Relaxed surfaces of Nb3F7 (Cmce)

Miller indices refer to the conventional cell with roughly a = 11.5 Å, b = 10.4 Å, c = 9.6 Å. A slab's termination, or an adsorbate's site, needn't be the most stable one. Unless it was free, the lattice is the bulk crystal's, which may come from another functional.

A (010) slab (56 F and 24 Nb atoms), relaxed in r2SCAN:
80
Lattice="9.8196 0 0 0 11.5254 0 0 0 25.0538" pbc="T T F"
F 0.075 1.46 7.405
F 4.835 4.302 7.405
F 4.835 7.223 7.405
F 0.075 10.065 7.405
F 2.458 0 8.333
Nb 8.774 0 8.347
F 2.452 5.763 8.333
Nb 5.955 5.763 8.347
F 2.455 2.881 8.448
F 2.455 8.644 8.448
F 7.459 1.454 8.979
F 7.271 4.309 8.979
F 7.271 7.217 8.979
F 7.459 10.071 8.979
Nb 1.162 1.375 9.187
Nb 3.748 4.387 9.187
Nb 3.748 7.138 9.187
Nb 1.162 10.15 9.187
F 4.92 2.834 9.904
F 9.81 2.928 9.904
F 9.81 8.597 9.904
F 4.92 8.691 9.904
Nb 8.679 1.39 10.683
Nb 6.05 4.373 10.683
Nb 6.05 7.152 10.683
Nb 8.679 10.136 10.683
F 2.37 1.44 10.872
F 2.54 4.322 10.872
F 2.54 7.203 10.872
F 2.37 10.085 10.872
F 7.365 2.881 11.435
F 7.365 8.644 11.435
Nb 1.057 0 11.555
F 7.312 0 11.63
Nb 3.853 5.763 11.555
F 7.417 5.763 11.63
F 9.727 1.447 12.483
F 5.002 4.316 12.483
F 5.002 7.209 12.483
F 9.727 10.079 12.483
F 4.818 1.447 12.571
F 0.092 4.316 12.571
F 0.092 7.209 12.571
F 4.818 10.079 12.571
F 2.403 0 13.424
F 2.507 5.763 13.424
Nb 5.967 0 13.499
Nb 8.762 5.763 13.499
F 2.455 2.881 13.619
F 2.455 8.644 13.619
F 7.28 1.44 14.182
F 7.449 4.322 14.182
F 7.449 7.203 14.182
F 7.28 10.085 14.182
Nb 3.77 1.39 14.371
Nb 1.14 4.373 14.371
Nb 1.14 7.152 14.371
Nb 3.77 10.136 14.371
F 0.01 2.834 15.15
F 4.9 2.928 15.15
F 4.9 8.597 15.15
F 0.01 8.691 15.15
Nb 6.072 1.375 15.867
Nb 8.657 4.387 15.867
Nb 8.657 7.138 15.867
Nb 6.072 10.15 15.867
F 2.549 1.454 16.075
F 2.361 4.309 16.075
F 2.361 7.217 16.075
F 2.549 10.071 16.075
F 7.365 2.881 16.606
F 7.365 8.644 16.606
Nb 3.865 0 16.707
F 7.368 0 16.721
Nb 1.045 5.763 16.707
F 7.362 5.763 16.721
F 4.985 1.46 17.649
F 9.745 4.302 17.649
F 9.745 7.223 17.649
F 4.985 10.065 17.649

A (010) slab with CO added as an adsorbate (1 C, 56 F, 24 Nb and 1 O atoms), relaxed in r2SCAN with the first 40 atoms held:
82
Lattice="9.8196 0 0 0 11.5254 0 0 0 25.0538" pbc="T T F"
F 0.075 1.46 6.155
F 4.835 4.302 6.155
F 4.835 7.223 6.155
F 0.075 10.065 6.155
F 2.458 0 7.083
Nb 8.774 0 7.097
F 2.452 5.763 7.083
Nb 5.955 5.763 7.097
F 2.455 2.881 7.198
F 2.455 8.644 7.198
F 7.459 1.454 7.729
F 7.271 4.309 7.729
F 7.271 7.217 7.729
F 7.459 10.071 7.729
Nb 1.162 1.375 7.937
Nb 3.748 4.387 7.937
Nb 3.748 7.138 7.937
Nb 1.162 10.15 7.937
F 4.92 2.834 8.654
F 9.81 2.928 8.654
F 9.81 8.597 8.654
F 4.92 8.691 8.654
Nb 8.679 1.39 9.433
Nb 6.05 4.373 9.433
Nb 6.05 7.152 9.433
Nb 8.679 10.136 9.433
F 2.37 1.44 9.622
F 2.54 4.322 9.622
F 2.54 7.203 9.622
F 2.37 10.085 9.622
F 7.365 2.881 10.185
F 7.365 8.644 10.185
Nb 1.057 0 10.305
Nb 3.853 5.763 10.305
F 7.312 0 10.38
F 7.417 5.763 10.38
F 9.727 1.447 11.233
F 5.002 4.316 11.233
F 5.002 7.209 11.233
F 9.727 10.079 11.233
F 4.813 1.445 11.321
F 0.09 4.317 11.321
F 0.093 7.21 11.321
F 4.815 10.081 11.322
Nb 5.967 0.001 12.249
F 2.503 5.761 12.173
F 2.405 11.524 12.175
Nb 8.762 5.764 12.252
F 2.453 2.876 12.366
F 2.458 8.646 12.367
F 7.28 1.441 12.935
F 7.445 4.325 12.936
F 7.448 7.206 12.937
F 7.282 10.089 12.935
Nb 3.768 1.39 13.121
Nb 1.138 4.374 13.121
Nb 1.141 7.151 13.122
Nb 3.771 10.135 13.122
F 0.006 2.837 13.901
F 4.896 2.929 13.904
F 4.901 8.598 13.905
F 0.012 8.69 13.902
Nb 6.07 1.377 14.617
Nb 8.657 4.389 14.619
Nb 8.66 7.139 14.619
Nb 6.073 10.152 14.618
F 2.548 1.452 14.827
F 2.366 4.289 14.802
F 2.37 7.231 14.803
F 2.552 10.069 14.828
F 7.358 2.883 15.361
F 7.364 8.649 15.362
Nb 3.865 0 15.457
F 7.368 0.003 15.472
Nb 1.061 5.762 15.481
F 7.364 5.766 15.477
F 4.981 1.464 16.401
F 9.722 4.286 16.4
F 9.726 7.241 16.4
F 4.986 10.065 16.402
C 2.409 5.761 17.453
O 3.069 5.764 18.363
